Relaxed structures: F-43m ZnSe(110) on R-3m LaCuO2(01-12)

5 cells of ZnSe(110) on 5 of LaCuO2(01-12), with [1-1-2] along [20-2-1]; the film is strained by +4.5% and −1.5% in the plane and −1.4% along its normal. The learned potential PET-MAD placed the film on the substrate, for up to three pairs of terminations. DFT then relaxed up to 6 Å on each side of the interface, with the rest of the substrate held and the rest of the film rigid, and the same atoms of each slab alone.

The interface (30 Cu, 30 La, 60 O, 50 Se and 50 Zn atoms), relaxed in r2SCAN+rVV10:
220
Lattice="3.8319 6.0539 0 -15.3276 6.0539 0 0 0 50.4" pbc="T T F"
O -11.492 4.649 7.012
O -7.66 4.649 7.012
O -3.828 4.649 7.012
O 0.004 4.649 7.012
O -11.492 10.703 7.012
La -13.408 5.849 7.496
La -9.576 5.849 7.496
La -5.744 5.849 7.496
La -1.912 5.849 7.496
La 1.919 5.849 7.496
Cu -3.825 2.964 7.587
Cu 0.007 2.964 7.587
Cu -11.489 9.018 7.587
Cu -7.657 9.018 7.587
Cu -3.825 9.018 7.587
O 0.005 1.242 8.091
O -11.491 7.296 8.091
O -7.659 7.296 8.091
O -3.827 7.296 8.091
O 0.005 7.296 8.091
O -13.407 5.856 9.846
O -9.575 5.856 9.846
O -5.743 5.856 9.846
O -1.911 5.856 9.846
O 1.921 5.856 9.846
La 0 1.182 10.49
Cu -9.576 4.185 10.515
Cu -5.744 4.185 10.515
Cu -1.912 4.185 10.515
Cu 1.92 4.185 10.515
La -11.495 7.236 10.49
La -7.663 7.236 10.49
La -3.831 7.236 10.49
La 0 7.236 10.49
Cu -9.576 10.239 10.515
O -5.747 2.508 11.16
O -1.915 2.508 11.16
O -13.411 8.562 11.16
O -9.579 8.562 11.16
O -5.747 8.562 11.16
O 0 1.064 12.924
O -11.496 7.118 12.924
O -7.664 7.118 12.924
O -3.832 7.118 12.924
O 0 7.118 12.924
La -5.748 2.416 13.581
La -1.916 2.416 13.581
Cu -11.496 5.443 13.581
Cu -7.664 5.443 13.581
Cu -3.832 5.443 13.581
Cu 0 5.443 13.581
La -13.412 8.47 13.581
La -9.58 8.47 13.581
La -5.748 8.47 13.581
Cu -11.496 11.497 13.581
O -7.664 3.768 14.239
O -3.832 3.768 14.239
O 0 3.768 14.239
O -11.496 9.822 14.239
O -7.664 9.822 14.239
O -5.748 2.276 16.013
O -1.916 2.276 16.013
O -13.412 8.33 16.013
O -9.58 8.33 16.013
O -5.748 8.33 16.013
La -7.664 3.628 16.67
La -3.832 3.628 16.67
La 0 3.628 16.67
Cu -13.412 6.655 16.67
Cu -9.58 6.655 16.67
Cu -5.748 6.655 16.67
Cu -1.916 6.655 16.67
Cu 1.916 6.656 16.67
La -11.496 9.682 16.67
La -7.664 9.682 16.67
O -9.58 4.981 17.328
O -5.748 4.981 17.328
O -1.916 4.981 17.328
O 1.916 4.981 17.328
O -9.58 11.034 17.328
O -7.677 3.473 19.102
O -3.802 3.503 19.106
O -0.009 3.526 19.1
O -11.495 9.499 19.125
O -7.663 9.589 19.085
Cu -7.652 7.906 19.647
Cu -0.005 1.844 19.695
La -5.751 4.816 19.74
La 1.919 4.849 19.748
Cu -3.794 1.84 19.766
La -9.577 4.867 19.753
La -1.902 4.88 19.781
Cu -11.504 7.837 19.828
Cu -3.852 7.865 19.775
La -9.587 10.865 19.778
O 0.006 0.165 20.323
O -7.649 6.245 20.281
O -3.861 6.18 20.424
O 0.039 6.227 20.43
O -11.497 6.147 20.486
O -1.85 4.696 22.22
O -9.475 4.926 22.19
O -5.874 4.879 22.189
O 1.965 4.954 22.219
O -9.722 10.688 22.262
Cu -13.283 9.222 22.433
Cu -5.865 3.107 22.454
O -13.267 7.458 22.534
La -7.616 6.432 22.642
La 0.068 0.256 22.679
O -1.957 7.405 22.67
Cu -5.577 9.259 22.674
La -3.856 6.134 22.774
La 0.006 6.256 22.81
La -11.554 6.004 22.876
Cu -1.842 3.074 22.955
Cu -9.813 9.032 22.977
O -5.623 7.552 23.119
O -9.75 7.356 23.748
O -1.792 1.482 23.829
Zn -0.995 2.093 25.504
Se -5.512 2.221 25.624
Se -0.267 4.527 25.566
Se -14.074 7.042 25.642
Zn -9.172 7.337 25.608
Se -8.415 9.684 25.568
Se -7.165 5.824 25.683
Zn -7.439 3.519 26.121
Zn -10.383 10.81 26.227
Zn -1.971 6.005 26.281
Zn 1.04 5.22 27.523
Se -10.544 6.566 27.535
Se -2.188 1.556 27.586
Zn -4.278 2.788 27.632
Zn -5.867 6.473 27.613
Zn -12.74 7.639 27.587
Se -12.163 10.04 27.622
Zn -7.282 10.225 27.613
Se -3.749 5.216 27.66
Se -5.257 8.847 27.674
Zn -0.85 2.213 29.544
Zn -7.725 3.45 29.613
Se -0.25 4.615 29.557
Se -7.172 5.85 29.597
Zn -2.358 5.854 29.613
Se -14.053 7.05 29.584
Zn -9.276 7.123 29.559
Se -1.792 8.259 29.605
Se -8.661 9.522 29.557
Zn -10.808 10.708 29.593
Se -2.175 1.609 31.541
Zn -4.29 2.839 31.541
Se -3.707 5.241 31.541
Zn 1.074 5.261 31.541
Se -10.605 6.452 31.541
Zn -5.823 6.471 31.541
Zn -12.72 7.682 31.541
Se -5.24 8.873 31.541
Se -12.138 10.084 31.541
Zn -7.356 10.104 31.541
Zn -0.842 2.234 33.508
Zn -7.739 3.445 33.508
Se -0.259 4.636 33.508
Se -7.156 5.846 33.508
Zn -2.374 5.866 33.508
Se -14.054 7.057 33.508
Zn -9.272 7.077 33.508
Se -1.792 8.268 33.508
Se -8.689 9.479 33.508
Zn -10.805 10.709 33.508
Se -2.175 1.609 35.476
Zn -4.29 2.839 35.475
Se -3.707 5.241 35.476
Zn 1.074 5.261 35.475
Se -10.605 6.452 35.476
Zn -5.823 6.471 35.475
Zn -12.72 7.682 35.475
Se -5.24 8.873 35.476
Se -12.138 10.084 35.476
Zn -7.356 10.104 35.475
Zn -0.842 2.234 37.443
Zn -7.739 3.445 37.443
Se -0.259 4.636 37.443
Se -7.156 5.846 37.443
Zn -2.374 5.866 37.443
Se -14.054 7.057 37.443
Zn -9.272 7.077 37.443
Se -1.792 8.268 37.443
Se -8.689 9.479 37.443
Zn -10.805 10.709 37.443
Se -2.158 1.614 39.422
Zn -4.28 2.843 39.383
Se -3.691 5.247 39.422
Zn 1.085 5.265 39.383
Se -10.588 6.457 39.422
Zn -5.813 6.476 39.383
Zn -12.71 7.686 39.383
Se -5.224 8.879 39.422
Se -12.121 10.09 39.422
Zn -7.345 10.108 39.383
Zn -0.843 2.224 41.449
Zn -7.741 3.434 41.449
Se -0.257 4.629 41.359
Se -7.155 5.839 41.359
Zn -2.376 5.856 41.449
Se -14.052 7.05 41.359
Zn -9.273 7.067 41.449
Se -1.79 8.261 41.359
Se -8.687 9.472 41.359
Zn -10.806 10.699 41.449
Zn -3.913 3.015 42.83
Zn 1.452 5.437 42.83
Zn -5.446 6.648 42.83
Zn -12.343 7.858 42.83
Zn -6.979 10.28 42.83
Se -2.078 1.651 43.464
Se -3.611 5.283 43.464
Se -10.508 6.494 43.464
Se -5.143 8.915 43.464
Se -12.041 10.126 43.464

The strained slab of F-43m ZnSe(110) alone (50 Se and 50 Zn atoms), relaxed in r2SCAN+rVV10:
100
Lattice="3.8319 6.0539 0 -15.3276 6.0539 0 0 0 32" pbc="T T F"
Se -5.523 2.262 7.029
Se -0.156 4.684 7.027
Se -7.053 5.893 7.03
Se -13.953 7.107 7.03
Se -8.586 9.525 7.031
Zn -0.458 2.419 7.66
Zn -7.354 3.626 7.662
Zn -1.99 6.048 7.663
Zn -8.885 7.258 7.663
Zn -10.419 10.893 7.664
Zn -4.286 2.835 9.044
Zn 1.079 5.256 9.043
Zn -5.819 6.467 9.045
Zn -12.716 7.679 9.044
Zn -7.35 10.1 9.045
Se -2.168 1.609 9.134
Se -3.701 5.24 9.134
Se -10.598 6.452 9.135
Se -5.234 8.872 9.135
Se -12.131 10.084 9.134
Se -5.601 2.225 11.071
Zn -0.825 2.244 11.11
Zn -7.723 3.454 11.11
Se -0.236 4.647 11.07
Se -7.133 5.857 11.072
Zn -2.358 5.876 11.11
Se -14.03 7.068 11.071
Zn -9.255 7.086 11.111
Se -8.666 9.489 11.071
Zn -10.788 10.719 11.111
Se -2.171 1.613 13.051
Zn -4.287 2.844 13.05
Se -3.704 5.246 13.051
Zn 1.078 5.265 13.05
Se -10.601 6.456 13.051
Zn -5.819 6.476 13.05
Zn -12.717 7.687 13.05
Se -5.236 8.878 13.051
Se -12.134 10.089 13.051
Zn -7.352 10.108 13.05
Zn -0.838 2.238 15.018
Zn -7.735 3.449 15.018
Se -0.255 4.64 15.018
Se -7.152 5.851 15.018
Zn -2.371 5.87 15.018
Se -14.05 7.062 15.018
Zn -9.268 7.081 15.018
Se -1.788 8.273 15.018
Se -8.685 9.483 15.018
Zn -10.801 10.714 15.018
Se -2.171 1.613 16.985
Zn -4.287 2.844 16.985
Se -3.704 5.246 16.985
Zn 1.078 5.265 16.985
Se -10.601 6.456 16.985
Zn -5.819 6.476 16.985
Zn -12.717 7.687 16.985
Se -5.236 8.878 16.985
Se -12.134 10.089 16.985
Zn -7.352 10.108 16.985
Zn -0.838 2.238 18.952
Zn -7.735 3.449 18.952
Se -0.255 4.64 18.952
Se -7.152 5.851 18.952
Zn -2.371 5.87 18.952
Se -14.05 7.062 18.952
Zn -9.268 7.081 18.952
Se -1.788 8.273 18.952
Se -8.685 9.483 18.952
Zn -10.801 10.714 18.952
Se -2.155 1.619 20.931
Zn -4.276 2.848 20.892
Se -3.687 5.251 20.931
Zn 1.089 5.269 20.892
Se -10.585 6.462 20.931
Zn -5.809 6.48 20.892
Zn -12.706 7.691 20.892
Se -5.22 8.883 20.931
Se -12.117 10.094 20.931
Zn -7.342 10.113 20.892
Se -0.253 4.633 22.869
Se -7.151 5.844 22.869
Se -14.048 7.055 22.869
Se -1.786 8.266 22.869
Se -8.684 9.476 22.869
Zn -0.839 2.228 22.958
Zn -7.737 3.439 22.958
Zn -2.372 5.861 22.958
Zn -9.27 7.071 22.958
Zn -10.802 10.704 22.958
Zn -3.909 3.02 24.34
Zn 1.455 5.441 24.34
Zn -5.442 6.652 24.34
Zn -12.339 7.863 24.34
Zn -6.975 10.284 24.34
Se -2.074 1.655 24.973
Se -3.607 5.287 24.973
Se -10.504 6.498 24.973
Se -5.14 8.92 24.973
Se -12.037 10.131 24.973
